Relaxed structures: KAlF4

Films of KAlF4 with (100) faces were cut to different thicknesses. Each has the bulk's composition, and bare surfaces. Indices refer to the conventional cell of the ordered crystal (I-4m2). The in-plane lattice was held at the bulk's, and all atoms relaxed.

The (100) surface of KAlF4 (I-4m2), 7.3 Å film, relaxed in PBE:
12
Lattice="3.7637 0 0 0 7.3149 0 0 0 19.6022" pbc="T T F"
F 2.771 3.657 6.471
Al 0.061 3.657 7.773
F 0.836 2.124 7.856
F 0.836 5.191 7.856
K 2.842 0 8.265
F 3.003 3.657 9.302
F 1.121 0 10.3
K 0.961 3.657 11.337
F 2.718 1.534 11.746
F 2.718 5.781 11.746
Al 1.943 0 11.829
F 0.889 0 13.132

The (100) surface of KAlF4 (I-4m2), 11.0 Å film, relaxed in PBE:
18
Lattice="3.7637 0 0 0 7.3149 0 0 0 23.2597" pbc="T T F"
F 2.87 3.657 6.535
F 0.936 2.105 7.84
Al 0.189 3.657 7.82
F 0.936 5.21 7.84
K 2.763 0 8.097
F 3.169 3.657 9.359
F 0.834 0 10.157
Al 1.689 0 11.63
F 2.556 1.465 11.63
K 0.855 3.657 11.63
F 2.556 5.85 11.63
F 0.834 0 13.103
F 3.169 3.657 13.901
K 2.763 0 15.162
F 0.936 2.105 15.42
Al 0.189 3.657 15.44
F 0.936 5.21 15.42
F 2.87 3.657 16.725

The (100) surface of KAlF4 (I-4m2), 14.6 Å film, relaxed in PBE:
24
Lattice="3.7637 0 0 0 7.3149 0 0 0 26.9172" pbc="T T F"
F 2.802 3.657 6.536
Al 0.109 3.657 7.829
F 0.867 2.112 7.869
F 0.867 5.203 7.869
K 2.781 0 8.166
F 3.077 3.657 9.364
F 0.974 0 10.22
K 0.965 3.657 11.528
F 2.708 1.466 11.649
F 2.708 5.849 11.649
Al 1.843 0 11.692
F 0.998 0 13.166
F 2.88 3.657 13.751
Al 3.725 3.657 15.225
F 0.826 2.191 15.269
F 0.826 5.124 15.269
K 2.846 0 15.389
F 2.856 3.657 16.697
F 1.196 0 17.553
K 0.9 3.657 18.752
F 2.749 1.546 19.048
F 2.749 5.769 19.048
Al 1.991 0 19.088
F 0.92 0 20.382

The (100) surface of KAlF4 (I-4m2), 18.3 Å film, relaxed in PBE:
30
Lattice="3.7637 0 0 0 7.3149 0 0 0 30.5747" pbc="T T F"
F 2.873 3.657 6.528
Al 0.184 3.657 7.819
F 0.937 2.108 7.852
F 0.937 5.207 7.852
K 2.779 0 8.137
F 3.153 3.657 9.354
F 0.872 0 10.188
F 2.593 1.466 11.642
K 0.903 3.657 11.572
F 2.593 5.849 11.642
Al 1.727 0 11.664
F 0.869 0 13.132
F 3.022 3.657 13.816
K 2.803 0 15.287
F 0.973 2.182 15.287
Al 0.119 3.657 15.287
F 0.973 5.133 15.287
F 3.022 3.657 16.759
F 0.869 0 17.443
Al 1.727 0 18.91
F 2.593 1.466 18.933
F 2.593 5.849 18.933
K 0.903 3.657 19.003
F 0.872 0 20.387
F 3.153 3.657 21.221
K 2.779 0 22.437
F 0.937 2.108 22.723
F 0.937 5.207 22.723
Al 0.184 3.657 22.756
F 2.873 3.657 24.047
